Relaxed structures: Fm-3m Pt(100) on Pnma TiB(210)

10 cells of Pt(100) on 2 of TiB(210), with [021] along [1-20]; the film is strained by +3.5% and −2.0% in the plane and −1.1% along its normal. The learned potential PET-MAD placed the film on the substrate, for up to three pairs of terminations. DFT then relaxed up to 6 Å on each side of the interface, with the rest of the substrate held and the rest of the film rigid, and the same atoms of each slab alone.

The interface (B48Pt60Ti48), relaxed in r2SCAN+rVV10:
156
Lattice="0 8.6232 0 -9.1071 0 0 0 0 36" pbc="T T F"
B -8.607 0.387 6.554
B -4.053 0.387 6.554
Ti -7.427 2.414 6.615
Ti -2.873 2.414 6.615
B -7.326 4.7 6.555
B -2.772 4.7 6.555
Ti -8.507 6.721 6.614
Ti -3.953 6.721 6.614
Ti -5.127 4.128 7.108
Ti -0.573 4.128 7.108
Ti -6.253 8.438 7.108
Ti -1.7 8.438 7.108
B -4.965 1.746 7.22
B -0.411 1.746 7.22
B -6.417 6.057 7.223
B -1.863 6.057 7.223
B -8.652 2.585 8.579
B -4.098 2.585 8.579
B -7.284 6.896 8.581
B -2.73 6.896 8.581
Ti -8.539 0.235 8.802
Ti -3.986 0.235 8.802
Ti -7.397 4.545 8.803
Ti -2.843 4.545 8.803
Ti -6.275 1.941 9.2
Ti -1.721 1.941 9.2
Ti -5.108 6.254 9.201
Ti -0.554 6.254 9.201
B -5.009 3.918 9.403
B -0.456 3.918 9.403
B -6.372 8.229 9.403
B -1.819 8.229 9.403
B -7.278 0.42 10.739
B -2.725 0.42 10.739
B -8.659 4.732 10.738
B -4.106 4.732 10.738
Ti -8.543 2.388 10.919
Ti -3.99 2.388 10.919
Ti -7.394 6.698 10.921
Ti -2.84 6.698 10.921
Ti -6.274 4.093 11.361
Ti -1.72 4.093 11.361
Ti -5.11 8.404 11.361
Ti -0.557 8.404 11.361
B -6.375 1.754 11.543
B -1.821 1.754 11.543
B -5.009 6.066 11.543
B -0.455 6.066 11.543
B -7.286 2.571 12.881
B -2.732 2.571 12.881
B -8.652 6.882 12.881
B -4.098 6.882 12.881
Ti -7.4 0.229 13.049
Ti -2.832 0.229 13.063
Ti -8.554 4.536 13.065
Ti -3.989 4.54 13.062
Ti -5.111 1.928 13.503
Ti -0.567 1.929 13.511
Ti -6.274 6.235 13.492
Ti -1.716 6.233 13.519
B -6.388 3.901 13.694
B -1.82 3.903 13.712
B -4.988 8.218 13.682
B -0.467 8.218 13.694
B -8.677 0.412 15.007
B -4.093 0.417 15.027
B -7.294 4.717 15.028
B -2.72 4.714 15.038
Ti -7.407 2.39 15.204
Ti -2.822 2.388 15.247
Ti -8.58 6.693 15.213
Ti -3.977 6.698 15.2
Ti -6.273 8.429 15.577
Ti -5.115 4.116 15.663
Ti -0.565 4.093 15.742
Ti -1.72 8.404 15.719
B -5.017 1.756 15.845
B -6.386 6.05 15.802
B -0.463 1.736 15.869
B -1.821 6.035 15.891
B -7.282 6.932 17.002
B -8.623 2.554 17.142
B -4.104 2.607 17.111
B -2.752 6.869 17.17
Ti -8.524 0.194 17.3
Ti -4.03 0.284 17.379
Ti -2.867 4.508 17.383
Ti -7.346 4.622 17.417
Ti -5.071 6.36 17.673
B -6.339 8.275 17.711
Ti -6.328 1.987 17.777
Ti -1.722 1.912 17.88
B -5.09 3.959 17.875
Ti -0.575 6.21 17.917
B -0.36 3.836 18.042
B -1.901 8.183 17.995
Pt -7.35 6.93 19.164
Pt -8.453 2.003 19.29
Pt -4.068 2.672 19.332
Pt -2.97 6.298 19.379
Pt -5.715 0.334 19.573
Pt -0.53 8.24 19.617
Pt -1.664 3.961 19.706
Pt -5.49 4.992 19.693
Pt -3.067 0.278 19.785
Pt -8.168 4.576 19.902
Pt -7.857 0.371 21.487
Pt -3.528 4.681 21.632
Pt -4.433 7.258 21.642
Pt -2.52 2.134 21.672
Pt -7.092 6.363 21.725
Pt -5.179 1.326 21.841
Pt -8.976 2.882 21.79
Pt -0.81 5.604 21.77
Pt -6.281 3.735 21.881
Pt -1.691 8.112 21.936
Pt -6.212 8.109 23.649
Pt -3.501 0.371 23.733
Pt -0.746 1.241 23.706
Pt -7.155 2.019 23.709
Pt -4.367 3.013 23.723
Pt -1.685 3.803 23.686
Pt -8.075 4.68 23.726
Pt -5.31 5.562 23.696
Pt -2.612 6.359 23.712
Pt -8.898 7.309 23.673
Pt -8.049 0.367 25.622
Pt -5.317 1.23 25.622
Pt -2.585 2.092 25.622
Pt -8.96 2.954 25.622
Pt -6.228 3.817 25.622
Pt -3.495 4.679 25.622
Pt -0.763 5.541 25.622
Pt -7.138 6.404 25.622
Pt -4.406 7.266 25.622
Pt -1.674 8.128 25.622
Pt -3.494 0.368 27.56
Pt -0.762 1.23 27.56
Pt -7.137 2.092 27.56
Pt -4.405 2.955 27.56
Pt -1.672 3.817 27.56
Pt -8.047 4.679 27.56
Pt -5.315 5.542 27.56
Pt -2.583 6.404 27.56
Pt -8.958 7.266 27.56
Pt -6.226 8.129 27.56
Pt -8.048 0.371 29.451
Pt -5.316 1.233 29.451
Pt -2.584 2.095 29.451
Pt -8.959 2.958 29.451
Pt -6.227 3.82 29.451
Pt -3.495 4.682 29.451
Pt -0.762 5.545 29.451
Pt -7.138 6.407 29.451
Pt -4.405 7.269 29.451
Pt -1.673 8.132 29.451

The strained slab of Fm-3m Pt(100) alone (Pt60), relaxed in r2SCAN+rVV10:
60
Lattice="0 8.6232 0 -9.1071 0 0 0 0 23.04" pbc="T T F"
Pt -3.514 0.379 6.764
Pt -0.781 1.241 6.764
Pt -7.156 2.104 6.764
Pt -4.424 2.966 6.764
Pt -1.692 3.828 6.764
Pt -8.067 4.691 6.764
Pt -5.335 5.553 6.764
Pt -2.603 6.415 6.764
Pt -8.978 7.278 6.764
Pt -6.246 8.14 6.764
Pt -8.067 0.379 8.652
Pt -5.335 1.241 8.652
Pt -2.603 2.103 8.652
Pt -8.978 2.966 8.652
Pt -6.246 3.828 8.652
Pt -3.514 4.69 8.652
Pt -0.781 5.553 8.652
Pt -7.156 6.415 8.652
Pt -4.424 7.277 8.652
Pt -1.692 8.14 8.652
Pt -3.514 0.378 10.57
Pt -0.782 1.241 10.57
Pt -7.157 2.103 10.57
Pt -4.425 2.965 10.57
Pt -1.692 3.828 10.57
Pt -8.067 4.69 10.57
Pt -5.335 5.552 10.57
Pt -2.603 6.415 10.57
Pt -8.978 7.277 10.57
Pt -6.246 8.139 10.57
Pt -8.067 0.378 12.488
Pt -5.335 1.24 12.488
Pt -2.603 2.103 12.488
Pt -8.978 2.965 12.488
Pt -6.245 3.827 12.488
Pt -3.513 4.69 12.488
Pt -0.781 5.552 12.488
Pt -7.156 6.414 12.488
Pt -4.424 7.277 12.488
Pt -1.692 8.139 12.488
Pt -3.512 0.379 14.426
Pt -0.78 1.241 14.426
Pt -7.155 2.103 14.426
Pt -4.423 2.966 14.426
Pt -1.69 3.828 14.426
Pt -8.065 4.69 14.426
Pt -5.333 5.553 14.426
Pt -2.601 6.415 14.426
Pt -8.976 7.277 14.426
Pt -6.244 8.139 14.426
Pt -8.066 0.381 16.317
Pt -5.334 1.244 16.317
Pt -2.602 2.106 16.317
Pt -8.977 2.968 16.317
Pt -6.245 3.831 16.317
Pt -3.512 4.693 16.317
Pt -0.78 5.555 16.317
Pt -7.155 6.418 16.317
Pt -4.423 7.28 16.317
Pt -1.691 8.142 16.317
